Relaxed structures: AlAs0.3125Sb0.6875/Al0.5Ga0.5As0.3125Sb0.6875 on GaSb(001)

Each layer is strained to the substrate's lattice, and an alloy is one quasirandom cell.

A superlattice of the two layers (Al34As18Ga14Sb30), relaxed in r2SCAN:
96
Lattice="8.6394 0 0 0 8.6394 0 0 0 35.3224" pbc="T T T"
Al 0.03 4.337 0.592
Al 4.289 4.193 0.722
Al 0.09 8.619 0.754
Al 4.208 0.096 0.883
Sb 2.114 4.315 2.227
Sb 6.522 4.318 2.183
Sb 6.512 0 2.28
As 2.106 8.634 2.257
Al 2.029 2.061 3.666
Al 2.143 6.565 3.708
Al 6.625 2.189 3.772
Al 6.486 6.45 3.807
Sb 4.292 2.169 5.107
As 0.031 6.471 5.12
As 4.281 6.466 5.101
As 0.044 2.166 5.176
Al 0.108 4.338 6.524
Al 4.313 8.529 6.505
Al 0.01 8.622 6.455
Al 4.202 4.422 6.574
As 2.144 4.344 8.003
Sb 6.486 4.34 8.019
Sb 2.149 8.623 8.031
Sb 6.493 8.618 8.018
Al 2.16 2.28 9.451
Al 2.147 6.365 9.478
Al 6.476 2.149 9.566
Al 6.491 6.489 9.599
Sb 0.038 2.166 11.086
Sb 4.279 2.167 11.088
Sb 0.042 6.472 11.091
Sb 4.279 6.473 11.094
Al 8.635 4.333 12.641
Al 4.182 -0.001 12.676
Al 4.325 4.319 12.657
Al 0.135 8.623 12.659
Sb 6.49 8.62 14.092
Sb 2.151 4.335 14.185
Sb 6.491 4.342 14.223
As 2.146 8.617 14.152
Al 2.071 2.045 15.566
Al 6.594 2.11 15.671
Al 2.156 6.585 15.658
Al 6.483 6.538 15.76
As 0.047 2.103 17.02
As 0.035 6.533 17.045
Sb 4.298 2.117 17.061
As 4.286 6.548 17.056
Ga 0.036 4.307 18.31
Al 0.093 0.009 18.448
Ga 4.302 4.432 18.414
Ga 4.228 8.554 18.578
Sb 2.131 4.333 19.905
Sb 6.523 4.322 19.873
As 2.115 8.635 19.94
Sb 6.513 8.633 19.977
Ga 2.047 6.567 21.349
Ga 2.146 2.083 21.375
Ga 6.62 6.444 21.441
Al 6.488 2.188 21.501
As 0.036 2.169 22.806
As 4.281 2.178 22.785
As 0.046 6.472 22.85
Sb 4.301 6.47 22.784
Al 0.018 0.011 24.126
Al 4.311 0.113 24.181
Ga 4.206 4.235 24.246
Al 0.114 4.308 24.194
Sb 2.151 0.008 25.709
Sb 6.495 0.02 25.685
As 2.146 4.302 25.676
Sb 6.481 4.297 25.682
Al 2.15 2.281 27.145
Ga 2.163 6.365 27.134
Al 6.473 6.485 27.224
Al 6.487 2.152 27.263
Sb 0.039 2.172 28.748
Sb 0.037 6.465 28.741
Sb 4.28 2.172 28.76
Sb 4.279 6.465 28.752
Al 0.136 0.013 30.306
Ga 4.326 4.32 30.31
Ga 8.63 4.307 30.281
Ga 4.191 8.638 30.314
Sb 6.484 0.015 31.73
As 2.148 0.016 31.785
Sb 2.143 4.312 31.801
Sb 6.493 4.303 31.851
Ga 2.084 6.581 33.198
Ga 2.146 2.067 33.269
Ga 6.568 6.529 33.286
Al 6.476 2.102 33.393
As 0.038 6.531 34.645
As 0.028 2.104 34.687
As 4.277 2.092 34.692
Sb 4.293 6.517 34.699
